Relaxed point defects in Ta4GaC2 (Cmcm)

Each is one defect in a periodic cell, named by the atoms that it adds and removes. Nearby atoms may have rearranged, and its site needn't be the most stable one. Unless it was free, the lattice is the bulk crystal's, which may come from another functional.

One interstitial Ne atom (C20Ga10NeTa40), relaxed in r2SCAN with the lattice free:
71
Lattice="8.1947 -5.2872 -0.0159 8.1947 5.2872 0.0159 0 0.0335 11.2258" pbc="T T T"
Ta 8.249 -5.25 0.008
Ta 6.502 0.037 0.023
C 4.878 -1.382 0.643
C 8.133 -1.364 0.66
C 11.473 -1.414 0.701
C 6.617 3.923 0.676
C 9.873 3.906 0.658
Ta 6.534 -2.765 1.168
Ta 9.725 -2.614 1.195
Ne 3.278 0.957 1.22
Ta 8.216 2.522 1.183
Ta 11.473 2.537 1.187
Ta 5.025 2.673 1.211
Ga 8.255 -4.155 2.747
Ta 1.638 -0.964 2.849
Ta 4.917 -0.964 2.849
Ta 8.162 -0.823 2.804
Ta 11.473 -0.823 2.802
Ta 14.783 -0.823 2.804
Ga 6.495 1.132 2.763
Ga 9.828 1.165 2.779
Ga 13.117 1.165 2.779
Ga 3.278 0.966 3.358
Ta 6.582 -2.807 4.383
Ta 9.821 -2.73 4.401
Ta 8.168 2.481 4.399
Ta 11.473 2.464 4.424
Ta 4.93 2.558 4.417
C 4.922 -1.469 4.945
C 8.169 -1.409 4.903
C 11.473 -1.403 4.914
C 6.581 3.879 4.919
C 9.828 3.818 4.961
Ta 6.548 0.008 5.614
Ta 9.818 0.009 5.62
Ta 13.127 0.009 5.62
Ta 8.202 5.296 5.63
Ta 3.278 0.004 5.748
C 6.586 -3.842 6.285
C 9.844 -3.804 6.284
C 8.164 1.445 6.301
C 11.473 1.438 6.313
C 4.906 1.483 6.299
Ta 4.945 -2.527 6.806
Ta 8.198 -2.463 6.813
Ta 11.473 -2.433 6.826
Ta 6.552 2.824 6.829
Ta 9.805 2.76 6.822
Ga 3.278 -1.133 8.258
Ga 6.54 -1.082 8.368
Ga 9.817 -1.073 8.398
Ga 13.128 -1.073 8.398
Ta 1.643 0.934 8.421
Ta 4.913 0.934 8.421
Ta 8.166 0.91 8.423
Ta 11.473 0.888 8.41
Ta 14.779 0.91 8.423
Ga 8.211 4.205 8.383
Ta 4.902 -2.452 9.939
Ta 8.186 -2.438 9.978
Ta 11.473 -2.403 10.013
Ta 6.564 2.85 9.994
Ta 9.848 2.835 9.955
C 6.574 -3.789 10.506
C 9.854 -3.761 10.539
C 8.176 1.498 10.522
C 11.473 1.497 10.506
C 4.896 1.527 10.555
Ta 3.278 -0.147 10.657
Ta 9.822 0.089 11.187
Ta 13.123 0.089 11.187
